Relaxed structures from a DFT study of an O vacancy in a stack of monoclinic HfO2(010) between W(110) electrodes with 5.6 more O per nm²

They can include metastable forms and reference structures, such as a clean host or a free molecule. Learned potentials proposed many of the starting structures, and made any amorphous part.

A periodic cell (Hf56O123W75), relaxed in HSE06:
254
Lattice="10.59 0 0 -1.6816 10.0883 0 -0.566 0.2273 30.3975" pbc="T T T"
W 2.512 0.928 0.04
W 5.675 6.909 0.01
W 10.453 0.106 0.125
W 2.661 3.531 0.067
W 0.261 5.543 0.094
W 3.041 8.854 0.081
W 6.393 0.497 2.142
W 4.445 7.894 2.145
W 9.095 1.166 2.209
W 3.956 2.508 2.234
W 6.656 3.182 2.168
W 9.352 3.849 2.211
W 1.449 4.516 2.243
W 4.183 5.2 2.193
W 6.886 5.872 2.172
W -1.009 6.553 2.205
W 7.154 8.564 2.181
W -0.727 9.239 2.25
W 1.988 9.89 2.202
W 1.211 1.842 2.262
W 1.691 7.199 2.252
W 5.164 1.498 4.391
W 7.866 2.164 4.434
W -0.028 2.846 4.45
W 2.703 3.511 4.434
W 5.427 4.183 4.415
W 8.137 4.863 4.445
W 2.964 6.201 4.412
W 5.673 6.871 4.419
W 8.381 7.544 4.444
W 3.221 8.903 4.416
W 5.924 9.558 4.428
W 10.314 0.147 4.46
W 2.425 0.822 4.451
W 0.24 5.525 4.493
W 0.495 8.214 4.452
W 1.213 1.824 6.646
W 3.918 2.491 6.614
W 6.649 3.184 6.638
W 4.187 5.167 6.633
W 2.037 9.895 6.629
W 6.383 0.462 6.677
W 9.112 1.155 6.699
W 9.355 3.842 6.733
W 1.455 4.503 6.665
W 6.914 5.855 6.655
W 1.76 7.218 6.689
W 4.429 7.865 6.67
W 7.157 8.557 6.682
W -0.744 9.202 6.713
W -0.999 6.518 6.755
W 2.424 0.787 8.8
W 5.158 1.571 8.799
W 5.327 4.199 8.773
W 2.922 6.085 8.838
W 5.589 6.917 8.755
W 0.649 8.256 8.767
W 5.878 9.596 8.799
W 10.349 0.158 8.88
W 7.763 2.141 8.885
W -0.001 2.857 8.949
W 2.672 3.393 8.884
W 8.058 4.805 8.989
W 0.394 5.503 8.953
W 8.241 7.496 9.007
W 3.18 8.935 9.064
O -0.464 7.146 10.09
O 4.95 8.313 10.184
O -0.766 4.473 10.276
O 4.709 5.727 10.358
O 8.201 8.953 10.493
O 5.157 0.626 10.645
O 7.853 0.75 10.568
O -0.243 1.509 10.632
O 7.792 3.368 10.603
O 1.81 5.868 10.666
O 7.703 6.205 10.694
O 2.446 0.676 10.833
O 2.004 8.467 10.751
O 3.048 3.341 10.903
Hf 6.515 2.031 11.523
Hf 1.448 2.207 11.62
Hf 5.97 7.129 11.657
Hf 0.697 7.223 11.804
Hf 9.338 0.095 12.007
Hf 3.161 4.967 12.045
Hf 8.414 4.783 12.052
Hf 2.216 10.067 12.131
O 6.046 8.892 12.636
O 6.664 3.841 12.696
O 1.445 3.94 12.757
O 0.642 8.89 12.897
O -0.708 6.213 12.98
O 4.628 6.3 12.978
O 0.124 1.273 13.139
O 5.361 1.264 13.137
O 8.007 1.31 13.151
O 1.967 6.344 13.237
O 7.233 6.25 13.202
O 2.722 1.33 13.273
O 9.375 3.804 13.529
O 3.32 8.866 13.457
O 8.546 8.916 13.485
O 4.052 3.893 13.568
Hf 5.797 4.896 14.222
Hf 4.984 9.948 14.156
Hf 0.494 4.898 14.251
Hf -0.374 9.994 14.274
Hf 8.502 7.214 14.638
Hf 9.334 2.118 14.68
Hf 4.05 2.159 14.698
Hf 3.234 7.224 14.683
O 0.481 3.176 15.345
O 5.794 3.191 15.337
O -0.374 8.23 15.342
O 4.993 8.231 15.28
O 7.922 0.741 15.675
O 2.625 0.756 15.745
O -0.882 5.8 15.737
O 1.774 5.799 15.717
O 4.428 5.817 15.748
O 7.072 5.795 15.705
O -0.029 0.747 15.799
O 5.287 0.739 15.764
O 2.306 8.248 16.133
O 7.599 8.231 16.137
O 3.139 3.199 16.176
O 8.434 3.181 16.152
Hf 6.71 2.122 16.823
Hf 0.563 7.182 16.827
Hf 5.874 7.175 16.819
Hf 1.411 2.142 16.855
Hf 3.15 4.935 17.265
Hf 8.441 4.921 17.253
Hf 2.319 9.977 17.265
Hf 7.604 9.954 17.274
O 1.425 3.881 17.93
O 6.715 3.867 17.919
O 0.588 8.918 17.924
O 5.871 8.914 17.912
O 0.132 1.254 18.312
O 5.429 1.26 18.296
O -0.716 6.3 18.278
O 4.588 6.303 18.283
O 2.781 1.268 18.378
O 8.074 1.254 18.372
O 1.937 6.321 18.366
O 7.231 6.307 18.371
O 9.36 3.867 18.742
O 3.237 8.917 18.748
O 4.067 3.879 18.754
O 8.516 8.913 18.757
Hf 0.5 4.915 19.424
Hf 5.803 4.913 19.423
Hf -0.328 9.96 19.429
Hf 4.966 9.96 19.431
Hf 4.06 2.143 19.862
Hf 9.353 2.144 19.872
Hf 3.225 7.187 19.856
Hf 8.513 7.183 19.866
O 0.492 3.182 20.521
O 5.788 3.19 20.535
O -0.342 8.226 20.515
O 4.966 8.231 20.527
O 2.635 0.743 20.88
O 7.932 0.745 20.904
O 1.799 5.793 20.866
O 7.083 5.804 20.893
O -0.014 0.755 21.004
O 5.287 0.757 20.979
O -0.852 5.793 20.958
O 4.448 5.804 20.968
O 3.139 3.181 21.331
O 8.414 3.195 21.326
O 2.305 8.242 21.329
O 7.616 8.231 21.371
Hf 1.42 2.119 22.033
Hf 6.715 2.132 22.035
Hf 0.592 7.165 22.005
Hf 5.888 7.18 22.037
Hf 3.182 4.917 22.44
Hf 8.454 4.929 22.461
Hf 2.339 9.966 22.456
Hf 7.62 9.962 22.487
O 1.468 3.853 23.104
O 0.601 8.893 23.138
O 6.743 3.843 23.164
O 5.891 8.911 23.156
O 5.442 1.246 23.526
O 2.79 1.258 23.49
O -0.699 6.322 23.473
O 1.974 6.318 23.479
O 4.619 6.303 23.503
O 0.137 1.225 23.566
O 8.08 1.249 23.568
O 7.262 6.308 23.577
O 9.385 3.84 23.858
O 4.13 3.883 23.921
O 3.259 8.91 23.936
O 8.506 8.902 24.002
Hf 0.514 4.922 24.548
Hf 5.834 4.903 24.637
Hf -0.324 9.893 24.596
Hf 4.965 9.94 24.639
Hf 3.976 2.186 25.028
Hf 3.272 7.165 25.04
Hf 9.275 2.163 25.086
Hf 8.522 7.183 25.136
O 0.374 3.225 25.671
O 4.938 8.249 25.815
O 1.853 5.799 25.923
O -0.382 8.26 25.851
O 2.549 0.747 25.967
O 7.808 0.798 26.107
O -0.797 5.781 26.069
O 4.507 5.805 26.15
O 7.143 5.784 26.091
O 5.171 0.999 26.332
O 8.116 3.311 26.305
O 2.938 3.207 26.366
O 2.279 8.33 26.413
O -0.228 0.89 26.53
O 7.488 8.279 26.593
Hf 6.535 2.415 27.212
Hf 0.785 7.019 27.156
Hf 5.947 7.009 27.239
Hf 1.189 2.348 27.331
Hf 2.045 10.023 27.465
Hf 3.533 4.67 27.704
Hf 8.824 4.812 27.708
Hf 7.32 9.982 27.689
O -0.552 3.206 28.284
O 2.44 6.337 28.413
O 2.313 1.056 28.452
O 1.916 3.809 28.503
O -0.263 5.969 28.488
O 7.439 1.104 28.625
O 4.807 3.066 28.58
O 1.039 8.584 28.646
O 7.288 3.74 28.702
O 5.057 5.796 28.724
O 7.639 6.368 28.677
O 5.725 8.474 28.706
O -1.827 9.037 29.042
O 3.409 10.245 29.072
W -0.543 3.005 30.268
W -0.117 8.487 30.343
W 5.393 9.847 30.26
W 4.605 1.77 30.382
W 7.451 2.378 30.358
W 4.837 4.4 30.374
W 7.585 5.056 30.381
W 2.375 6.422 30.375
W 7.863 7.697 30.382

A periodic cell (Hf56O123W75), relaxed in HSE06:
254
Lattice="10.59 0 0 -1.6816 10.0883 0 -0.566 0.2273 30.3975" pbc="T T T"
W 2.527 0.932 0.044
W 8.156 4.831 0.015
W 2.957 6.236 0.005
W 5.716 6.919 0.019
W 8.463 7.458 0.017
W 3.107 8.914 0.037
W 10.509 0.107 0.141
W 8.001 2.131 0.062
W 2.675 3.555 0.071
W 0.295 5.54 0.081
W 6.424 0.499 2.148
W 4.481 7.91 2.142
W 9.144 1.169 2.243
W 3.986 2.518 2.228
W 6.672 3.19 2.191
W 9.388 3.853 2.221
W 1.483 4.529 2.244
W 4.213 5.214 2.194
W 6.915 5.873 2.193
W -0.969 6.554 2.211
W 1.736 7.221 2.247
W 7.199 8.566 2.208
W 2.036 9.908 2.187
W 1.252 1.854 2.269
W -0.682 9.245 2.259
W 5.19 1.506 4.393
W 7.896 2.172 4.443
W 2.734 3.522 4.437
W 5.453 4.191 4.423
W 2.997 6.212 4.415
W 5.699 6.881 4.425
W 3.253 8.914 4.415
W 5.951 9.567 4.434
W 10.349 0.152 4.471
W 2.458 0.829 4.454
W 0.004 2.854 4.458
W 8.17 4.869 4.454
W 0.275 5.534 4.497
W 8.418 7.548 4.458
W 0.53 8.223 4.458
W 3.943 2.498 6.617
W 6.674 3.193 6.646
W 4.211 5.174 6.639
W 2.064 9.901 6.633
W 6.407 0.47 6.68
W 9.14 1.161 6.704
W 1.241 1.83 6.651
W 9.384 3.849 6.738
W 1.484 4.51 6.666
W 6.939 5.861 6.662
W 1.788 7.226 6.69
W 4.454 7.871 6.671
W 7.181 8.561 6.688
W -0.716 9.207 6.719
W -0.971 6.524 6.761
W 2.447 0.793 8.8
W 5.178 1.58 8.804
W 5.353 4.2 8.782
W 2.943 6.093 8.836
W 5.607 6.92 8.76
W 0.669 8.259 8.765
W 5.899 9.601 8.798
W 10.368 0.163 8.883
W 7.79 2.142 8.887
W 2.696 3.398 8.886
W 0.023 2.862 8.951
W 8.078 4.812 8.991
W 0.416 5.508 8.951
W 8.256 7.505 9.011
W 3.197 8.941 9.065
O -0.446 7.151 10.091
O 4.963 8.323 10.184
O -0.747 4.483 10.28
O 4.726 5.739 10.383
O 8.229 8.956 10.507
O 5.168 0.633 10.649
O 7.864 0.756 10.578
O -0.232 1.515 10.634
O 7.815 3.37 10.608
O 1.826 5.872 10.673
O 7.725 6.214 10.703
O 2.456 0.673 10.841
O 2.027 8.468 10.765
O 3.07 3.34 10.914
Hf 6.517 2.043 11.506
Hf 1.463 2.214 11.607
Hf 5.985 7.133 11.642
Hf 0.711 7.229 11.796
Hf 9.347 0.105 11.998
Hf 8.428 4.787 12.044
Hf 3.179 4.977 12.032
Hf 2.227 10.071 12.127
O 6.053 8.898 12.639
O 6.675 3.846 12.696
O 1.457 3.941 12.758
O 0.654 8.89 12.905
O -0.697 6.22 12.987
O 4.638 6.308 12.989
O 0.132 1.279 13.142
O 5.372 1.268 13.141
O 8.019 1.315 13.163
O 1.975 6.344 13.242
O 7.242 6.254 13.206
O 2.73 1.331 13.278
O 9.383 3.81 13.535
O 3.33 8.869 13.461
O 8.552 8.921 13.49
O 4.061 3.899 13.571
Hf 4.997 9.947 14.139
Hf 0.504 4.898 14.237
Hf 5.805 4.901 14.207
Hf -0.368 9.996 14.261
Hf 8.508 7.216 14.625
Hf 9.338 2.12 14.67
Hf 4.056 2.163 14.687
Hf 3.243 7.225 14.673
O 0.483 3.179 15.348
O 5.796 3.197 15.338
O -0.373 8.233 15.343
O 4.996 8.235 15.282
O 7.922 0.74 15.682
O 2.622 0.755 15.748
O -0.881 5.802 15.741
O 1.775 5.794 15.724
O 7.072 5.792 15.709
O -0.03 0.748 15.801
O 5.284 0.744 15.77
O 4.428 5.818 15.755
O 2.302 8.243 16.132
O 7.596 8.229 16.136
O 3.139 3.193 16.181
O 8.43 3.18 16.154
Hf 1.403 2.138 16.844
Hf 6.702 2.123 16.808
Hf 0.556 7.18 16.811
Hf 5.87 7.175 16.807
Hf 8.433 4.922 17.238
Hf 2.308 9.977 17.249
Hf 3.142 4.931 17.251
Hf 7.595 9.953 17.258
O 1.418 3.872 17.936
O 6.708 3.86 17.926
O 0.579 8.912 17.921
O 5.861 8.914 17.91
O 0.118 1.255 18.314
O 5.413 1.268 18.298
O -0.723 6.297 18.279
O 4.579 6.298 18.285
O 2.768 1.261 18.382
O 8.061 1.251 18.377
O 1.924 6.313 18.373
O 7.223 6.304 18.369
O 9.349 3.867 18.744
O 3.222 8.917 18.742
O 8.511 8.906 18.746
O 4.053 3.877 18.764
Hf 0.49 4.912 19.41
Hf 5.794 4.907 19.412
Hf -0.342 9.948 19.413
Hf 4.947 9.972 19.406
Hf 3.21 7.173 19.833
Hf 4.037 2.138 19.855
Hf 9.33 2.141 19.858
Hf 8.507 7.179 19.85
O 0.464 3.191 20.537
O -0.35 8.213 20.513
O 4.942 8.239 20.497
O 5.763 3.193 20.555
O 2.601 0.737 20.88
O 7.893 0.754 20.918
O 1.795 5.759 20.883
O 7.072 5.806 20.885
O 5.258 0.748 20.973
O -0.05 0.752 20.99
O -0.863 5.783 20.956
O 4.431 5.804 20.968
O 8.392 3.183 21.336
O 2.293 8.217 21.321
O 7.592 8.255 21.34
O 3.12 3.164 21.353
Hf 1.365 2.106 22.013
Hf 6.674 2.128 22.039
Hf 0.577 7.14 22.001
Hf 5.873 7.225 21.967
Hf 3.168 4.895 22.443
Hf 8.456 4.905 22.449
Hf 2.313 9.93 22.428
Hf 7.581 9.98 22.486
O 0.573 8.865 23.128
O 5.854 8.924 23.137
O 1.498 3.798 23.176
O 6.738 3.847 23.197
O 0.08 1.213 23.544
O 2.713 1.208 23.455
O 5.376 1.255 23.519
O -0.706 6.285 23.466
O 1.971 6.288 23.486
O 4.614 6.34 23.462
O 7.239 6.34 23.525
O 8.021 1.249 23.615
O 9.334 3.828 23.894
O 3.231 8.9 23.927
O 4.222 3.876 23.973
O 8.468 8.872 23.972
Hf 5.863 5.106 24.509
Hf 0.484 4.894 24.581
Hf -0.397 9.868 24.568
Hf 4.936 9.93 24.647
Hf 3.781 2.13 24.927
Hf 3.237 7.166 25.057
Hf 8.53 7.168 25.135
Hf 9.151 2.155 25.17
O 0.27 3.221 25.714
O -0.403 8.249 25.831
O 4.925 8.189 25.784
O 2.471 0.76 25.918
O 1.845 5.788 25.949
O 7.13 5.764 26.023
O 4.542 5.706 26.109
O -0.825 5.757 26.065
O 7.77 0.653 26.169
O 5.109 1.223 26.226
O 2.928 3.228 26.327
O 7.809 3.206 26.32
O 2.256 8.354 26.365
O -0.265 0.867 26.5
O 7.519 8.213 26.59
Hf 0.762 7.023 27.191
Hf 5.954 6.979 27.259
Hf 1.12 2.354 27.368
Hf 1.966 10.047 27.44
Hf 6.478 2.186 27.578
Hf 3.425 4.744 27.711
Hf 8.779 4.772 27.725
Hf 7.377 9.889 27.716
O -0.622 3.159 28.28
O 2.266 1.063 28.422
O 2.406 6.402 28.394
O 4.77 3.14 28.468
O 1.857 3.826 28.488
O -0.28 5.908 28.465
O 7.625 6.328 28.645
O 1.014 8.619 28.577
O 7.611 1.036 28.714
O 5.008 5.821 28.697
O 5.759 8.492 28.656
O 7.304 3.702 28.77
O 5.049 0.31 28.89
O -1.768 9.008 29.069
W 4.628 1.825 30.337
W -0.513 3.012 30.301
W 5.524 9.783 30.348
W 4.836 4.44 30.361
W -0.04 8.497 30.363

A periodic cell (Hf56O123W75, net moment 1 μB), relaxed in HSE06:
254
Lattice="10.59 0 0 -1.6816 10.0883 0 -0.566 0.2273 30.3975" pbc="T T T"
W 2.52 0.928 0.043
W 8.006 2.148 0.016
W 5.691 6.916 0.011
W 10.47 0.105 0.124
W 2.671 3.538 0.063
W 0.276 5.541 0.087
W 3.06 8.869 0.07
W 6.401 0.498 2.145
W 4.459 7.901 2.142
W 9.112 1.166 2.217
W 3.968 2.512 2.229
W 6.661 3.186 2.175
W 9.365 3.851 2.215
W 1.461 4.519 2.239
W 4.193 5.205 2.191
W 6.894 5.873 2.177
W -0.996 6.553 2.204
W 7.169 8.567 2.187
W 2.003 9.897 2.197
W 1.224 1.845 2.259
W 1.705 7.206 2.252
W -0.713 9.24 2.25
W 2.435 0.825 4.45
W 5.172 1.501 4.39
W 7.876 2.167 4.436
W -0.018 2.849 4.45
W 2.713 3.514 4.432
W 5.435 4.186 4.417
W 8.148 4.865 4.446
W 2.976 6.205 4.41
W 5.682 6.875 4.418
W 8.391 7.546 4.446
W 3.231 8.906 4.415
W 5.933 9.561 4.427
W 10.326 0.148 4.462
W 0.252 5.528 4.493
W 0.505 8.217 4.452
W 1.222 1.826 6.646
W 3.925 2.493 6.613
W 6.657 3.188 6.639
W 4.194 5.169 6.633
W 2.045 9.897 6.628
W 6.39 0.465 6.677
W 9.121 1.157 6.697
W 9.364 3.845 6.732
W 1.464 4.505 6.663
W 6.922 5.858 6.656
W 1.769 7.22 6.688
W 4.436 7.867 6.668
W 7.164 8.558 6.681
W -0.735 9.204 6.713
W -0.99 6.52 6.756
W 2.431 0.789 8.798
W 5.163 1.573 8.798
W 5.335 4.199 8.775
W 2.929 6.087 8.835
W 5.593 6.917 8.754
W 0.656 8.257 8.765
W 5.886 9.598 8.797
W 10.353 0.16 8.878
W 7.774 2.14 8.883
W 0.006 2.858 8.948
W 2.68 3.395 8.883
W 0.4 5.504 8.949
W 8.064 4.808 8.987
W 8.244 7.5 9.007
W 3.185 8.938 9.063
O -0.458 7.148 10.089
O 4.955 8.317 10.181
O -0.763 4.478 10.276
O 4.713 5.734 10.369
O 8.209 8.953 10.497
O 5.159 0.625 10.643
O 7.855 0.753 10.572
O -0.24 1.512 10.632
O 7.798 3.37 10.602
O 1.814 5.869 10.668
O 7.71 6.209 10.696
O 2.448 0.674 10.836
O 2.011 8.467 10.756
O 3.057 3.34 10.907
Hf 6.512 2.037 11.511
Hf 1.453 2.21 11.612
Hf 5.975 7.131 11.649
Hf 0.701 7.225 11.798
Hf 9.34 0.1 12.001
Hf 8.418 4.784 12.045
Hf 3.167 4.972 12.037
Hf 2.218 10.068 12.127
O 6.048 8.894 12.636
O 6.667 3.844 12.694
O 1.449 3.941 12.756
O 0.647 8.889 12.9
O -0.705 6.216 12.982
O 4.631 6.304 12.982
O 0.126 1.276 13.139
O 5.364 1.266 13.136
O 8.012 1.312 13.155
O 1.969 6.344 13.238
O 7.236 6.252 13.202
O 2.724 1.33 13.274
O 9.378 3.807 13.53
O 3.323 8.868 13.457
O 8.548 8.918 13.485
O 4.055 3.896 13.568
Hf 4.989 9.948 14.146
Hf 0.498 4.899 14.243
Hf 5.799 4.898 14.213
Hf -0.372 9.995 14.266
Hf 8.504 7.215 14.629
Hf 9.335 2.119 14.673
Hf 4.052 2.162 14.691
Hf 3.238 7.225 14.676
O 0.481 3.179 15.345
O 5.794 3.195 15.336
O -0.375 8.232 15.342
O 4.993 8.234 15.28
O 7.922 0.74 15.677
O 2.623 0.756 15.745
O -0.881 5.802 15.737
O 1.774 5.798 15.718
O 4.428 5.818 15.749
O 7.071 5.794 15.705
O -0.03 0.748 15.798
O 5.286 0.742 15.765
O 2.304 8.247 16.131
O 7.597 8.23 16.134
O 3.138 3.197 16.176
O 8.431 3.181 16.15
Hf 1.408 2.142 16.848
Hf 6.707 2.123 16.814
Hf 0.56 7.182 16.817
Hf 5.872 7.176 16.811
Hf 8.437 4.922 17.244
Hf 3.147 4.934 17.257
Hf 2.314 9.978 17.256
Hf 7.601 9.954 17.264
O 1.423 3.878 17.931
O 6.713 3.864 17.921
O 0.585 8.916 17.922
O 5.868 8.914 17.91
O 0.127 1.255 18.311
O 5.423 1.264 18.296
O -0.718 6.3 18.277
O 4.584 6.302 18.282
O 2.776 1.265 18.379
O 8.069 1.253 18.37
O 1.932 6.318 18.366
O 7.228 6.306 18.368
O 9.356 3.868 18.739
O 3.231 8.919 18.744
O 4.063 3.878 18.754
O 8.515 8.911 18.75
Hf 0.496 4.915 19.415
Hf 5.799 4.911 19.415
Hf -0.333 9.956 19.421
Hf 4.96 9.966 19.416
Hf 3.217 7.183 19.843
Hf 4.052 2.142 19.857
Hf 9.345 2.143 19.861
Hf 8.511 7.18 19.856
O 0.479 3.187 20.524
O 5.778 3.192 20.542
O -0.346 8.223 20.513
O 4.956 8.236 20.512
O 2.623 0.741 20.882
O 7.918 0.748 20.905
O 1.794 5.786 20.869
O 7.078 5.804 20.888
O -0.027 0.755 20.996
O 5.277 0.755 20.98
O -0.858 5.79 20.955
O 4.439 5.807 20.965
O 3.126 3.178 21.33
O 8.405 3.191 21.325
O 2.3 8.235 21.325
O 7.607 8.238 21.355
Hf 1.398 2.117 22.019
Hf 6.703 2.129 22.033
Hf 0.585 7.16 22.002
Hf 5.881 7.199 22.001
Hf 3.172 4.911 22.434
Hf 2.33 9.952 22.444
Hf 8.457 4.918 22.452
Hf 7.609 9.968 22.483
O 1.473 3.839 23.12
O 0.591 8.891 23.133
O 5.879 8.915 23.144
O 6.745 3.838 23.177
O 2.768 1.25 23.48
O 5.423 1.255 23.532
O -0.704 6.312 23.467
O 1.973 6.311 23.482
O 4.62 6.318 23.485
O 0.119 1.221 23.555
O 8.063 1.249 23.578
O 7.246 6.312 23.557
O 9.372 3.837 23.867
O 4.157 3.881 23.921
O 3.252 8.908 23.929
O 8.493 8.89 23.987
Hf 0.506 4.916 24.558
Hf 5.844 4.997 24.569
Hf -0.351 9.885 24.591
Hf 4.961 9.934 24.639
Hf 3.904 2.155 24.979
Hf 3.26 7.168 25.049
Hf 9.246 2.157 25.107
Hf 8.527 7.176 25.133
O 0.355 3.22 25.675
O 4.937 8.226 25.799
O -0.389 8.256 25.839
O 2.535 0.754 25.945
O 1.854 5.796 25.934
O 7.808 0.742 26.119
O -0.804 5.771 26.063
O 4.522 5.765 26.133
O 7.136 5.771 26.056
O 5.153 1.075 26.298
O 8.035 3.271 26.314
O 2.964 3.219 26.352
O 2.274 8.345 26.394
O -0.225 0.874 26.505
O 7.507 8.249 26.588
Hf 0.779 7.026 27.17
Hf 5.955 6.993 27.246
Hf 1.175 2.348 27.337
Hf 6.543 2.328 27.356
Hf 2.029 10.034 27.469
Hf 3.482 4.713 27.717
Hf 8.817 4.794 27.715
Hf 7.352 9.944 27.694
O -0.57 3.184 28.276
O 2.304 1.059 28.434
O 2.423 6.369 28.406
O 4.814 3.091 28.506
O 1.89 3.816 28.491
O -0.263 5.946 28.476
O 7.498 1.086 28.635
O 1.026 8.6 28.614
O 7.299 3.734 28.725
O 5.037 5.809 28.71
O 7.635 6.353 28.66
O 5.74 8.488 28.673
O -1.802 9.022 29.048
O 3.41 10.274 29.03
W -0.53 3.003 30.274
W -0.092 8.488 30.348
W 5.432 9.827 30.276
W 4.617 1.793 30.365
W 4.84 4.411 30.362
W 7.591 5.056 30.391
W 2.377 6.437 30.391
W 7.873 7.693 30.391
